Relaxed surfaces of AgHg2BS4 (Pmn21)

Miller indices refer to the conventional cell with roughly a = 7.9 Å, b = 6.7 Å, c = 6.5 Å. A slab's termination, or an adsorbate's site, needn't be the most stable one. Unless it was free, the lattice is the bulk crystal's, which may come from another functional.

A (110) slab (6 Ag, 6 B, 12 Hg and 24 S atoms), relaxed in r2SCAN+rVV10:
48
Lattice="6.4284 0 0 0 10.1613 0 0 0 28.8459" pbc="T T F"
S 1.862 2.297 7.185
S 5.918 0.253 7.659
B 0.24 1.898 7.882
S 2.839 5.9 8.042
Hg 3.579 0.803 8.055
S 5.714 3.26 8.673
Hg 0.624 5.422 8.894
Ag 3.149 3.654 9.167
Hg 3.1 7.626 9.711
Ag 6.348 9.203 9.938
S 2.425 9.919 10.203
S 5.676 6.856 10.486
Hg 0.114 2.738 11.219
S 2.628 2.596 11.385
S 5.148 0.678 11.544
B 3.216 0.777 11.652
S 1.915 6.413 11.955
B 0.016 6.377 12.197
S 5.854 4.614 12.775
Hg 3.358 4.679 13.02
S 2.656 0.045 13.343
S 5.747 7.57 13.548
Hg 0.15 9.955 13.522
Ag 3.226 7.725 13.68
Ag 0.012 3.752 15.166
Hg 3.364 1.522 15.324
S 2.533 3.907 15.298
S 5.871 1.271 15.503
Hg 0.144 6.798 15.826
S 2.64 6.864 16.071
B 3.231 5.1 16.649
S 5.129 5.064 16.891
B 0.002 0.539 17.194
S 1.934 0.637 17.302
S 5.842 8.881 17.461
Hg 3.328 8.739 17.627
S 2.462 4.621 18.36
S 5.639 1.558 18.643
Ag 3.134 2.274 18.908
Hg 6.314 3.851 19.135
Ag 6.363 7.823 19.679
Hg 3.838 6.055 19.952
S 2.499 8.217 20.173
Hg 0.365 0.513 20.791
S 6.053 5.577 20.804
B 3.454 9.579 20.964
S 2.704 1.062 21.187
S 5.077 9.18 21.661

A (110) slab (8 Ag, 8 B, 16 Hg and 32 S atoms), relaxed in r2SCAN+rVV10:
64
Lattice="6.4284 0 0 0 10.1613 0 0 0 33.8606" pbc="T T F"
S 1.86 2.268 7.155
S 5.901 0.254 7.638
B 0.233 1.893 7.852
Hg 3.556 0.766 8.087
S 2.837 5.934 8.063
S 5.704 3.261 8.641
Hg 0.627 5.385 8.856
Ag 3.145 3.641 9.096
Hg 3.161 7.538 9.865
Ag 6.375 9.253 9.929
S 2.444 9.882 10.214
S 5.732 6.889 10.473
Hg 0.103 2.753 11.189
S 2.617 2.603 11.334
S 5.144 0.7 11.54
B 3.207 0.781 11.642
S 1.918 6.509 12.09
B 0.005 6.402 12.206
S 5.854 4.628 12.752
Hg 3.36 4.657 12.928
S 2.661 0.091 13.35
S 5.672 7.597 13.528
Hg 0.179 9.965 13.484
Ag 3.151 7.77 13.937
Ag 6.424 3.672 15.111
S 2.507 3.957 15.248
Hg 3.367 1.607 15.347
S 5.842 1.208 15.516
Hg 0.192 7.044 15.786
S 2.63 6.887 16.288
B 3.218 5.084 16.64
S 5.141 5.151 16.725
S 1.927 0.429 17.136
B 0.004 0.496 17.221
S 5.844 8.854 17.572
Hg 3.406 8.697 18.075
S 2.627 4.372 18.344
Hg 0.152 3.973 18.513
S 5.721 1.623 18.613
Ag 3.21 1.908 18.75
Ag 6.365 7.971 19.923
S 2.458 8.144 20.332
Hg 3.393 5.777 20.377
S 5.876 5.489 20.511
Hg 0.146 0.923 20.932
S 2.64 0.952 21.109
B 3.219 9.339 21.655
S 5.132 9.233 21.77
B 6.421 4.799 22.218
S 1.93 4.88 22.32
S 5.832 2.977 22.526
Hg 3.318 2.827 22.672
S 2.518 8.852 23.388
S 5.658 5.859 23.647
Ag 3.161 6.488 23.932
Hg 6.375 8.203 23.996
Ag 6.359 1.939 24.765
Hg 3.842 0.195 25.005
S 2.49 2.319 25.219
Hg 0.342 4.814 25.773
S 6.051 9.807 25.798
B 3.447 3.687 26.009
S 2.687 5.326 26.223
S 5.074 3.312 26.705

A (100) slab (4 Ag, 4 B, 8 Hg and 16 S atoms), relaxed in r2SCAN+rVV10 with the first 11 atoms held:
32
Lattice="6.4284 0 0 0 6.5826 0 0 0 28.2611" pbc="T T F"
S 2.658 2.136 12.691
Hg 3.409 4.638 12.947
Hg 0.195 1.945 13.065
S 5.872 4.446 13.32
S 5.694 0.526 14.941
Ag 3.181 0.995 14.941
B 0.02 5.329 14.941
S 1.949 5.334 14.941
S 5.872 4.446 16.562
Hg 0.195 1.945 16.817
Hg 3.409 4.638 16.935
S 5.837 0.591 6.995
S 1.885 5.304 7.036
Ag 3.468 0.6 7.662
B 0.236 5.695 7.675
Hg 0.101 2.097 8.894
S 5.851 4.595 8.921
Hg 3.262 4.579 9.052
S 2.597 2.128 9.451
S 5.165 1.361 11.005
B 3.236 1.268 11.07
S 2.523 6.053 11.053
Ag 0.004 5.751 11.204
S 2.686 2.137 17.16
B 3.267 1.305 18.81
S 2.486 6.088 18.834
S 5.214 1.191 18.854
Ag 6.382 5.456 18.87
Hg 0.276 2.699 20.272
Hg 3.736 4.531 20.347
S 2.695 2.159 20.42
S 5.937 4.765 21.307

A (011) slab (12 Ag, 12 B, 24 Hg and 48 S atoms), relaxed in r2SCAN+rVV10 with the first 38 atoms held:
96
Lattice="9.2008 0 0 0 15.4818 0 0 0 28.1974" pbc="T T F"
S 6.819 0 11.708
S 6.819 7.741 11.708
Hg 3.454 1.994 11.799
Hg 3.454 5.747 11.799
Hg 3.454 9.735 11.799
Hg 3.454 13.488 11.799
S 1.14 2.25 13.01
S 1.14 5.491 13.01
S 1.14 9.991 13.01
S 1.14 13.232 13.01
Ag 6.22 3.87 13.273
Ag 6.22 11.611 13.273
B 6.072 0 13.49
B 6.072 7.741 13.49
S 5.038 1.621 13.695
S 5.038 6.12 13.695
S 5.038 9.362 13.695
S 5.038 13.861 13.695
B 0.91 3.87 14.039
B 0.91 11.611 14.039
Ag 0.689 0 14.182
Ag 0.689 7.741 14.182
S 8.312 3.87 14.743
S 8.312 11.611 14.743
S 7.424 0 14.867
S 7.424 7.741 14.867
S 2.255 3.87 15.422
S 2.255 11.611 15.422
Hg 3.773 1.876 15.98
Hg 3.773 5.865 15.98
Hg 3.773 9.617 15.98
Hg 3.773 13.606 15.98
S 2.109 0 16.307
S 2.109 7.741 16.307
Hg 7.946 1.994 16.398
Hg 7.946 5.747 16.398
Hg 7.946 9.735 16.398
Hg 7.946 13.488 16.398
S 5.797 2.333 8.225
S 5.797 10.074 8.225
S 5.564 5.489 8.28
S 5.564 13.23 8.28
Hg 7.862 5.837 8.367
Hg 7.862 13.578 8.367
S 0.971 5.831 8.837
S 0.971 13.572 8.837
S 0.275 1.155 8.904
S 0.275 8.896 8.904
Ag 1.642 3.148 9.191
Ag 1.642 10.889 9.191
Ag 5.516 0.143 9.266
B 5.542 3.784 9.267
Ag 5.516 7.884 9.266
B 5.542 11.525 9.267
B 1.372 7.532 9.392
B 1.372 15.273 9.392
S 3.789 3.864 10.182
S 3.789 11.605 10.182
S 2.952 7.718 10.272
S 2.952 15.459 10.272
S 6.928 3.802 10.795
S 6.928 11.543 10.795
Hg 8.549 1.919 11.216
Hg 8.549 9.66 11.216
Hg 8.235 5.691 11.745
Hg 8.235 13.432 11.745
S 5.647 5.599 17.59
S 5.647 13.34 17.59
S 5.575 2.322 17.651
S 5.575 10.062 17.651
Ag 1.612 3.714 17.92
Ag 1.612 11.455 17.92
B 1.367 0.017 18.084
B 1.367 7.758 18.084
S 0.376 6.062 18.27
S 0.376 13.802 18.27
S 0.238 1.549 18.379
S 0.238 9.29 18.379
B 5.415 4.006 18.659
B 5.415 11.746 18.659
Ag 5.148 7.703 18.956
Ag 5.148 15.444 18.956
S 3.722 4.273 19.55
S 3.722 12.014 19.55
S 2.566 7.53 19.593
S 2.566 15.271 19.593
Hg 3.128 2.04 19.822
S 6.938 4.051 19.827
Hg 3.128 9.78 19.822
S 6.938 11.792 19.827
Hg 8.005 6.712 19.936
Hg 8.005 14.453 19.936
Hg 6.742 1.949 20.766
Hg 6.742 9.69 20.766
S 6.378 7.49 21.453
S 6.378 15.231 21.453

A (120) slab (8 Ag, 8 B, 16 Hg and 32 S atoms), relaxed in r2SCAN+rVV10:
64
Lattice="6.4284 0 0 0 16.8231 0 0 0 27.1726" pbc="T T F"
S 5.749 3.76 7.056
Hg 3.847 5.098 7.505
S 2.524 7.069 7.664
Ag 0.408 5.877 7.752
S 1.85 3.008 8.41
S 5.839 0.968 8.52
B 6.371 2.797 8.649
Hg 3.507 1.323 8.984
S 5.179 7.616 9.179
B 3.2 7.642 9.387
S 2.668 9.465 9.56
Hg 0.262 9.419 10.007
S 5.853 13.634 10.068
S 5.681 3.686 10.264
Ag 6.393 16.151 10.399
Ag 3.12 3.906 10.486
Hg 3.776 14.646 10.625
Hg 0.106 6.034 10.802
S 2.647 6.419 10.796
S 2.41 16.622 10.887
S 1.917 12.772 11.467
B 0.009 12.755 11.67
Hg 3.24 10.66 11.814
S 5.775 10.911 11.768
S 5.128 0.472 12.429
Hg 0.123 2.592 12.371
B 3.194 0.522 12.513
S 2.623 2.363 12.599
S 5.857 6.77 13.198
Hg 3.359 7.093 13.176
S 5.729 13.565 13.287
Ag 3.187 13.662 13.483
Ag 6.401 9.299 13.689
S 2.515 9.396 13.885
Hg 0.144 15.868 13.997
S 2.643 16.191 13.974
S 5.837 3.775 14.573
B 6.408 5.615 14.66
S 1.913 5.666 14.744
Hg 3.337 3.546 14.801
S 2.561 12.049 15.404
Hg 0.026 12.301 15.358
B 3.223 10.206 15.503
S 5.131 10.188 15.706
S 5.625 6.339 16.286
Hg 3.32 0.104 16.371
S 5.861 16.541 16.377
Hg 0.562 8.315 16.548
Ag 6.335 2.232 16.687
Ag 3.178 6.809 16.774
S 2.467 2.452 16.909
S 2.639 9.326 17.104
Hg 3.476 13.542 17.166
S 5.882 13.496 17.613
B 6.414 15.319 17.785
S 1.965 15.344 17.993
Hg 0.293 4.815 18.188
B 3.156 3.34 18.524
S 2.625 5.169 18.653
S 5.064 3.129 18.763
Ag 3.622 0.26 19.421
S 5.738 15.892 19.508
Hg 0.632 1.04 19.667
S 2.535 2.377 20.117

A (213) slab (12 Ag, 12 B, 24 Hg and 48 S atoms), relaxed in r2SCAN+rVV10 with the first 35 atoms held:
96
Lattice="12.024 0 0 -2.2238 15.1096 0 0 0 25.0943" pbc="T T F"
S 0.804 6.806 10.537
S 6.598 4.479 10.682
S 6.278 7.582 10.806
S 10.664 0.888 11.623
Ag 5.028 13.291 11.689
S 4.217 1.516 11.84
B 6.026 5.945 11.804
Hg 6.663 2.291 11.949
S 10.232 7.913 11.872
S 10.741 4.838 12.047
B -0.415 6.565 12.019
Hg 5.475 9.774 12.004
Ag -1.697 14.32 12.045
Hg 0.323 2.764 12.113
Hg -0.865 10.247 12.168
S 4.192 5.614 12.316
S 9.224 12.011 12.34
S 2.994 9.684 12.485
S 2.675 12.787 12.609
S 7.06 6.093 13.426
Ag 3.648 3.387 13.492
S 0.614 6.721 13.643
B 2.423 11.15 13.607
S 6.628 13.118 13.675
Ag 8.948 4.416 13.848
Hg 3.059 7.496 13.752
B 8.005 11.771 13.822
Hg 1.871 14.979 13.807
Hg 8.744 7.969 13.916
S 7.137 10.043 13.85
Hg 9.78 0.342 13.971
S 7.844 2.106 14.143
S 0.588 10.819 14.119
S -0.61 14.889 14.288
S 1.295 2.882 14.412
S -0.928 12.337 7.263
S 3.73 5.673 7.806
S 9.084 6.179 7.982
S 3.436 9.686 8.221
S 3.141 12.645 8.211
S 4.256 1.49 8.581
B -1.366 11.173 8.555
Hg -1.74 14.284 8.592
Ag 5.109 3.797 8.72
S 9.048 10.32 8.657
S 9.573 2.241 8.819
S 7.815 14.397 8.812
Ag -0.096 2.446 8.941
Hg -0.863 6.607 8.88
Hg 4.697 7.645 8.885
B 4.099 11.233 8.888
Hg 3.792 14.894 9.028
Ag 8.612 8.057 9.743
S -0.045 10.769 9.83
B 9.572 0.745 10.002
Hg 9.098 4.479 9.95
S 5.5 11.396 10.034
S 1.925 2.817 10.115
Hg 2.994 5.217 10.117
Hg 8.113 12.236 10.066
B 3.23 1.369 10.166
Ag 1.953 9.096 10.206
Hg 1.525 12.694 10.319
S 0.047 14.801 10.283
S 7.793 0.384 10.665
Ag 0.093 8.622 15.301
S 3.36 11.318 15.253
S 3.776 15.04 15.426
B 0.947 1.242 15.463
S 5.36 3.119 15.499
Hg 0.684 5.021 15.538
S 9.071 11.774 15.453
B 6.712 1.695 15.65
Hg -0.436 12.813 15.707
Hg 6.092 5.523 15.775
S 11.101 1.207 15.892
Hg 5.649 12.631 15.87
S 4.078 7.273 16.068
S 10.086 5.332 16.237
Ag 8.743 13.97 16.293
S 9.617 8.389 16.352
Ag 4.761 9.529 16.57
Hg 3.578 2.31 16.782
B 8.996 6.708 16.787
Ag 2.181 14.064 16.916
Hg 8.933 3.404 16.979
B 2.55 6.842 17.036
Hg 7.737 9.918 16.957
Hg 1.725 10.441 17.177
S 1.613 1.205 17.253
S 7.572 1.568 17.328
S 2.212 5.125 17.475
S 7.45 6.496 17.643
S 1.318 8.058 17.59
S 5.946 11.253 17.886
S 0.642 12.513 17.913
